Relaxed surfaces of In2TeZr2Si3 (Pmmm)

Miller indices refer to the conventional cell with roughly a = 3.7 Å, b = 3.7 Å, c = 49.1 Å. A slab's termination, or an adsorbate's site, needn't be the most stable one. Unless it was free, the lattice is the bulk crystal's, which may come from another functional.

A (111) slab (32 In, 48 Si, 16 Te and 32 Zr atoms), relaxed in r2SCAN+rVV10 with the first 60 atoms held:
128
Lattice="5.2025 0 0 2.5879 49.6309 0 0 0 24.7788" pbc="T T F"
Si 2.601 10.31 10.333
Zr 5.203 11.09 10.374
Si 3.895 36.32 10.396
Si 6.497 36.315 10.395
Zr 2.601 15.34 10.597
Si 3.895 40.796 10.63
Te 5.203 16.704 10.668
Zr 6.497 41.577 10.671
In 2.601 19.004 10.789
In 5.203 20.887 10.888
Zr 3.895 45.817 10.894
In 2.601 22.829 10.99
Te 6.497 47.221 10.968
In 5.203 24.747 11.091
In 3.895 49.563 11.091
Te 3.909 2.273 11.213
In 2.601 26.666 11.191
Zr 1.307 3.678 11.287
In 5.203 28.608 11.293
In 2.601 30.491 11.392
Zr 3.909 7.917 11.51
Te 5.203 32.79 11.513
Si 1.307 8.699 11.551
Zr 2.601 34.155 11.584
Si 1.307 13.174 11.786
Si 3.909 13.18 11.786
Zr 5.203 38.405 11.807
Si 2.601 39.184 11.848
Si 2.601 43.66 12.083
Si 5.203 43.666 12.084
Si 2.615 5.692 12.695
Si 5.216 5.698 12.696
Si 5.216 10.174 12.931
Zr 2.615 10.954 12.971
Si 3.909 36.178 12.993
Si 6.51 36.184 12.993
Zr 5.216 15.203 13.194
Si 6.51 40.659 13.228
Te 2.615 16.568 13.266
Zr 3.909 41.441 13.269
In 5.216 18.868 13.387
In 2.615 20.751 13.486
Zr 6.51 45.681 13.492
In 5.216 22.693 13.588
Te 3.909 47.085 13.565
In 2.615 24.611 13.688
In 6.51 49.426 13.688
Te 1.321 2.137 13.811
In 5.216 26.529 13.789
Zr 3.922 3.541 13.885
In 2.615 28.471 13.891
In 5.216 30.354 13.99
Zr 1.321 7.781 14.107
Si 3.922 8.563 14.148
Te 2.615 32.654 14.11
Zr 5.216 34.019 14.182
Si 1.321 13.044 14.384
Si 3.922 13.038 14.383
Zr 2.615 38.268 14.405
Si 5.216 39.048 14.446
Te 2.6 16.302 7.532
Si 5.156 10.374 7.614
Si 5.207 6.071 7.739
Si 2.659 6.206 7.753
Zr 2.57 11.194 7.896
Si 6.459 40.866 7.909
Te 3.894 46.845 7.859
Si 6.527 36.522 7.981
Si 3.986 36.691 8.001
In 4.267 19.323 8.147
Zr 5.198 15.375 8.201
Zr 3.868 41.685 8.192
In 1.73 21.104 8.298
Te 1.284 2.606 8.388
In 4.394 23.005 8.426
In 1.799 24.795 8.445
Zr 6.491 45.84 8.501
In 5.643 49.61 8.526
Si 3.814 8.718 8.635
In 4.342 26.563 8.582
In 1.558 28.54 8.629
Te 2.628 33.087 8.632
Zr 3.885 3.963 8.718
In 4.094 30.224 8.69
Zr 1.224 8.164 8.946
Si 5.112 39.23 8.945
Zr 5.207 34.404 8.978
Si 1.293 13.273 9.233
Si 3.897 13.26 9.227
Zr 2.525 38.631 9.227
Si 5.195 43.743 9.516
Si 2.582 43.753 9.528
Si 2.594 5.87 10.174
Si 5.193 5.867 10.168
Si 2.624 43.491 14.61
Si 5.223 43.488 14.605
Si 2.623 5.616 15.263
Si 5.235 5.605 15.251
Si 6.524 36.085 15.546
Zr 5.292 10.727 15.552
Si 3.92 36.099 15.552
Si 2.705 10.128 15.834
Zr 2.61 14.954 15.8
Zr 6.593 41.195 15.833
Te 5.189 16.271 16.147
In 3.723 19.134 16.089
In 6.259 20.818 16.15
Si 4.003 40.64 16.144
Zr 3.932 45.395 16.061
In 3.475 22.795 16.196
Zr 1.326 3.518 16.278
In 6.019 24.563 16.334
In 4.762 49.379 16.253
In 3.423 26.353 16.353
Te 6.533 46.752 16.391
In 6.087 28.254 16.481
Zr 3.949 7.673 16.587
In 3.55 30.035 16.632
Zr 2.619 33.984 16.577
Si 3.831 12.668 16.777
Si 1.29 12.836 16.798
Te 3.923 2.513 16.92
Si 1.359 8.492 16.87
Zr 5.247 38.164 16.883
Si 5.158 43.152 17.026
Si 2.61 43.287 17.039
Te 5.217 33.057 17.247
Si 2.661 38.984 17.165

A (110) slab (32 In, 48 Si, 16 Te and 32 Zr atoms), relaxed in r2SCAN+rVV10 with the first 64 atoms held:
128
Lattice="5.2025 0 0 0 49.5627 0 0 0 24.1043" pbc="T T F"
In 1.307 0 10.101
Te 3.909 2.345 10.101
Zr 1.307 3.751 10.101
Zr 3.909 7.996 10.101
Si 1.307 8.779 10.101
Si 1.307 13.261 10.101
Si 3.909 13.266 10.101
Si 1.307 36.302 10.101
Si 3.909 36.296 10.101
Si 1.307 40.783 10.101
Zr 3.909 41.566 10.101
Zr 1.307 45.812 10.101
Te 3.909 47.218 10.101
Si 0.013 5.843 11.402
Si 2.615 5.836 11.402
Si 0.013 10.324 11.402
Zr 2.615 11.105 11.402
Zr 0.013 15.361 11.402
Te 2.615 16.727 11.402
In 0.013 19.03 11.402
In 2.615 20.916 11.402
In 0.013 22.86 11.402
In 2.615 24.781 11.402
In 0.013 26.702 11.402
In 2.615 28.647 11.402
In 0.013 30.533 11.402
Te 2.615 32.835 11.402
Zr 0.013 34.202 11.402
Zr 2.615 38.458 11.402
Si 0.013 39.238 11.402
Si 0.013 43.72 11.402
Si 2.615 43.726 11.402
In 3.922 0 12.702
Te 1.321 2.345 12.702
Zr 3.922 3.751 12.702
Zr 1.321 7.996 12.702
Si 3.922 8.779 12.702
Si 1.321 13.266 12.702
Si 3.922 13.261 12.702
Si 1.321 36.296 12.702
Si 3.922 36.302 12.702
Si 3.922 40.783 12.702
Zr 1.321 41.566 12.702
Zr 3.922 45.812 12.702
Te 1.321 47.218 12.702
Si 0.027 5.836 14.003
Si 2.628 5.843 14.003
Si 2.628 10.324 14.003
Zr 0.027 11.105 14.003
Zr 2.628 15.361 14.003
Te 0.027 16.727 14.003
In 2.628 19.03 14.003
In 0.027 20.916 14.003
In 2.628 22.86 14.003
In 0.027 24.781 14.003
In 2.628 26.702 14.003
In 0.027 28.647 14.003
In 2.628 30.533 14.003
Te 0.027 32.835 14.003
Zr 2.628 34.202 14.003
Zr 0.027 38.458 14.003
Si 2.628 39.238 14.003
Si 0.027 43.726 14.003
Si 2.628 43.72 14.003
Te 1.306 2.856 7.032
Te 1.306 46.706 7.032
Si 3.872 8.849 7.38
Si 3.872 40.714 7.38
In 2.993 0 7.547
Zr 1.281 8.015 7.621
Zr 1.281 41.548 7.621
Zr 3.904 3.848 7.713
Si 1.385 13.026 7.69
Si 3.929 13.176 7.68
Si 3.929 36.387 7.68
Si 1.385 36.536 7.69
Zr 3.904 45.714 7.713
Si 2.525 10.431 8.499
Te 0.031 16.558 8.504
Te 0.031 33.005 8.504
Si 2.525 39.132 8.499
In 1.526 19.387 8.713
In 4.369 24.781 8.745
In 1.526 30.176 8.713
Si 2.609 5.89 8.838
Si 5.196 5.879 8.847
Zr 5.141 11.013 8.814
Zr 2.615 15.246 8.782
In 4.202 21.087 8.764
In 1.739 23.035 8.799
In 1.739 26.527 8.799
In 4.202 28.475 8.764
Zr 2.615 34.317 8.782
Zr 5.141 38.549 8.814
Si 2.609 43.673 8.838
Si 5.196 43.684 8.847
In 2.042 0 15.254
Zr 1.335 3.87 15.325
Zr 4.002 8.095 15.288
Si 1.33 13.214 15.263
Si 3.935 13.227 15.258
Si 1.33 36.348 15.263
Si 3.935 36.336 15.258
Zr 4.002 41.468 15.288
Zr 1.335 45.693 15.325
Te 3.936 2.512 15.557
Si 1.414 8.666 15.607
Si 1.414 40.897 15.607
Te 3.936 47.051 15.557
Si 0.012 5.937 16.423
Si 2.562 6.084 16.418
Zr 0.03 15.272 16.399
Zr 0.03 34.291 16.399
Si 2.562 43.478 16.418
Si 0.012 43.625 16.423
Zr 2.657 11.085 16.483
Zr 2.657 38.478 16.483
In 3.541 21.046 16.615
In 0.845 22.983 16.58
In 0.845 26.58 16.58
In 3.541 28.517 16.615
Si 0.068 10.248 16.723
In 0.999 19.3 16.676
In 3.418 24.781 16.662
In 0.999 30.263 16.676
Si 0.068 39.315 16.723
Te 2.626 16.187 17.101
Te 2.626 33.376 17.101
